Relaxed structures from a DFT study of the reaction SiH4(g) + Cl* → H* + SiH3Cl(g) (exchange with a surface group; the two bonds swap partners) at a surface Si atom on Cl-covered Si(001)-2×1, with one P atom just under the site

They can include metastable forms and reference structures, such as a clean host or a free molecule. Learned potentials proposed many of the starting structures, and made any amorphous part.

A slab (Cl16H36PSi112, net moment 1 μB), relaxed in r2SCAN+rVV10 with the first 64 atoms held:
165
Lattice="15.3748 0 0 0 15.3748 0 0 0 27.5" pbc="T T F"
H 1.922 0.789 6
H 5.766 0.789 6
H 9.609 0.789 6
H 13.453 0.789 6
H 1.922 3.055 6
H 5.766 3.055 6
H 9.609 3.055 6
H 13.453 3.055 6
H 1.922 4.633 6
H 5.766 4.633 6
H 9.609 4.633 6
H 13.453 4.633 6
H 1.922 6.899 6
H 5.766 6.899 6
H 9.609 6.899 6
H 13.453 6.899 6
H 1.922 8.476 6
H 5.766 8.476 6
H 9.609 8.476 6
H 13.453 8.476 6
H 1.922 10.742 6
H 5.766 10.742 6
H 9.609 10.742 6
H 13.453 10.742 6
H 1.922 12.32 6
H 5.766 12.32 6
H 9.609 12.32 6
H 13.453 12.32 6
H 1.922 14.586 6
H 5.766 14.586 6
H 9.609 14.586 6
H 13.453 14.586 6
Si 1.922 1.922 6.968
Si 5.766 1.922 6.968
Si 9.609 1.922 6.968
Si 13.453 1.922 6.968
Si 1.922 5.766 6.968
Si 5.766 5.766 6.968
Si 9.609 5.766 6.968
Si 13.453 5.766 6.968
Si 1.922 9.609 6.968
Si 5.766 9.609 6.968
Si 9.609 9.609 6.968
Si 13.453 9.609 6.968
Si 1.922 13.453 6.968
Si 5.766 13.453 6.968
Si 9.609 13.453 6.968
Si 13.453 13.453 6.968
Si 0 1.922 8.327
Si 3.844 1.922 8.327
Si 7.687 1.922 8.327
Si 11.531 1.922 8.327
Si 0 5.766 8.327
Si 3.844 5.766 8.327
Si 7.687 5.766 8.327
Si 11.531 5.766 8.327
Si 0 9.609 8.327
Si 3.844 9.609 8.327
Si 7.687 9.609 8.327
Si 11.531 9.609 8.327
Si 0 13.453 8.327
Si 3.844 13.453 8.327
Si 7.687 13.453 8.327
Si 11.531 13.453 8.327
Si 7.657 -0.001 9.682
Si 15.34 0 9.685
Si 3.875 3.847 9.685
Si 7.661 3.843 9.675
Si 11.561 3.847 9.685
Si 15.349 3.845 9.685
Si 3.875 7.683 9.685
Si 7.661 7.689 9.676
Si 11.561 7.684 9.686
Si 15.348 7.686 9.685
Si 3.869 11.533 9.681
Si 7.657 11.533 9.682
Si 11.561 11.533 9.682
Si 15.341 11.531 9.685
Si 3.869 15.373 9.681
Si 11.561 15.373 9.682
Si 1.918 -0.001 10.962
Si 1.928 3.843 10.968
Si 9.601 3.823 10.963
Si 1.928 7.688 10.968
Si 9.602 7.708 10.965
Si 1.919 11.532 10.962
Si 9.609 11.547 10.958
Si 9.609 15.36 10.957
Si 5.779 3.831 11.111
Si 13.455 3.84 11.114
Si 5.779 7.699 11.111
Si 13.454 7.691 11.115
Si 5.761 11.541 11.108
Si 13.449 11.533 11.12
Si 5.76 15.364 11.107
Si 13.448 15.372 11.12
Si 9.635 5.765 12.243
Si 1.92 1.919 12.285
Si 9.612 1.901 12.26
Si 1.958 5.765 12.289
Si 1.92 9.612 12.285
Si 9.612 9.631 12.261
Si 1.917 13.453 12.285
Si 9.604 13.454 12.283
Si 5.751 1.908 12.497
Si 13.446 1.922 12.514
Si 5.789 5.765 12.488
Si 13.464 5.765 12.497
Si 5.751 9.622 12.497
Si 13.445 9.609 12.516
Si 5.764 13.453 12.513
Si 13.443 13.453 12.518
Si 7.773 1.897 13.709
P 7.831 5.765 13.671
Si 7.773 9.633 13.71
Si 0.09 1.92 13.763
Si 3.749 1.916 13.766
Si 11.421 1.914 13.753
Si 0.109 5.765 13.758
Si 3.79 5.765 13.799
Si 11.443 5.764 13.752
Si 0.09 9.61 13.763
Si 3.748 9.615 13.766
Si 11.42 9.618 13.755
Si 0.086 13.453 13.764
Si 3.749 13.452 13.762
Si 7.778 13.456 13.76
Si 11.426 13.452 13.766
Si 8.399 3.831 14.841
Si 8.401 7.7 14.842
Si 10.798 3.844 14.927
Si 10.802 7.684 14.927
Si 0.709 -0.001 14.976
Si 8.398 0.007 14.956
Si 10.806 0 14.963
Si 0.714 3.843 14.971
Si 3.136 3.835 14.986
Si 0.715 7.688 14.971
Si 3.137 7.696 14.986
Si 0.708 11.532 14.976
Si 3.127 11.535 14.979
Si 8.393 11.527 14.951
Si 10.801 11.531 14.966
Si 3.128 15.37 14.977
Cl 7.552 3.985 16.703
Cl 7.547 7.545 16.7
Cl 0.007 0.002 16.911
Cl 7.673 0.041 16.885
Cl 11.518 0.012 16.896
Cl 3.802 3.826 16.934
Cl 15.372 3.849 16.901
Cl 11.42 3.859 16.89
Cl 0 7.681 16.902
Cl 3.805 7.708 16.933
Cl 11.443 7.658 16.883
Cl 0.004 11.528 16.91
Cl 3.824 11.535 16.915
Cl 7.642 11.511 16.872
Cl 11.503 11.522 16.903
Cl 3.829 15.37 16.913
H 9.595 9.395 18.725
H 7.318 9.425 19.545
Si 8.73 9.728 19.879
H 8.863 11.169 20.201
H 9.139 8.921 21.053
